Relaxed surfaces of Ta5N6 (P63/mcm)

Miller indices refer to the conventional cell with roughly a = 5.2 Å, c = 10.4 Å. A slab's termination, or an adsorbate's site, needn't be the most stable one. Unless it was free, the lattice is the bulk crystal's, which may come from another functional.

A (11-20) slab with N added as an adsorbate (N49Ta40), relaxed in r2SCAN with the first 44 atoms held:
89
Lattice="8.9811 0 0 0 10.4211 0 0 0 26.1826" pbc="T T F"
Ta 3.016 7.816 6.414
Ta 5.965 7.816 6.414
Ta 0 7.816 6.521
N 4.491 6.424 7.071
N 1.567 6.487 7.095
N 7.414 6.487 7.095
N 1.567 9.144 7.095
N 7.414 9.144 7.095
N 4.491 9.207 7.071
Ta 2.954 5.282 8.102
Ta 6.027 5.282 8.102
Ta 2.954 10.349 8.102
Ta 6.027 10.349 8.102
N 4.491 1.266 8.636
N 4.491 3.945 8.636
N 1.556 1.266 8.804
N 7.425 1.266 8.804
N 1.556 3.945 8.804
N 7.425 3.945 8.804
Ta 1.435 7.816 8.883
Ta 4.491 7.816 8.907
Ta 7.546 7.816 8.883
Ta 0 2.605 9.469
Ta 3.056 2.605 9.583
Ta 5.925 2.605 9.583
N 2.978 6.495 9.705
N 6.003 6.495 9.705
N 2.978 9.136 9.705
N 6.003 9.136 9.705
N 0 6.481 9.819
N 0 9.151 9.819
Ta 1.494 0.04 10.534
Ta 7.487 0.04 10.534
Ta 1.494 5.171 10.534
Ta 7.487 5.171 10.534
N 0 1.304 11.292
N 0 3.907 11.292
N 2.954 1.279 11.376
N 6.027 1.279 11.376
N 2.954 3.932 11.376
N 6.027 3.932 11.376
Ta 3.036 7.816 11.457
Ta 5.945 7.816 11.457
Ta 0 7.816 11.569
Ta 4.493 2.605 12.124
Ta 1.452 2.605 12.219
Ta 7.525 2.605 12.247
N 1.533 6.491 12.309
N 7.447 6.491 12.311
N 1.534 9.141 12.309
N 7.447 9.141 12.311
N 4.492 6.518 12.381
N 4.492 9.113 12.381
Ta 5.974 5.249 13.124
Ta 3.007 5.258 13.125
Ta 3.007 10.374 13.124
Ta 5.974 10.383 13.123
N 4.497 1.268 13.876
N 4.497 3.943 13.876
N 1.511 1.272 13.954
N 7.455 1.271 13.998
N 1.51 3.938 13.953
N 7.456 3.938 13.998
Ta 1.431 7.816 14.106
Ta 7.548 7.816 14.104
Ta 4.484 7.816 14.212
Ta 0 2.605 14.79
Ta 3.054 2.605 14.757
Ta 5.928 2.605 14.833
N 2.918 6.466 14.866
N 6.044 6.467 14.88
N 2.917 9.167 14.865
N 6.044 9.166 14.88
N 8.972 6.473 15.06
N 8.972 9.16 15.06
Ta 1.527 0.114 15.577
Ta 7.436 0.058 15.585
Ta 1.527 5.098 15.575
Ta 7.436 5.153 15.584
N 2.953 1.288 16.464
N 2.953 3.924 16.463
N 0.022 1.227 16.606
N 6.098 1.295 16.631
N 6.098 3.917 16.632
N 0.022 3.984 16.605
Ta 4.346 2.606 17.304
Ta 7.53 2.606 17.262
Ta 1.6 2.606 17.43
N 3.013 2.607 18.722
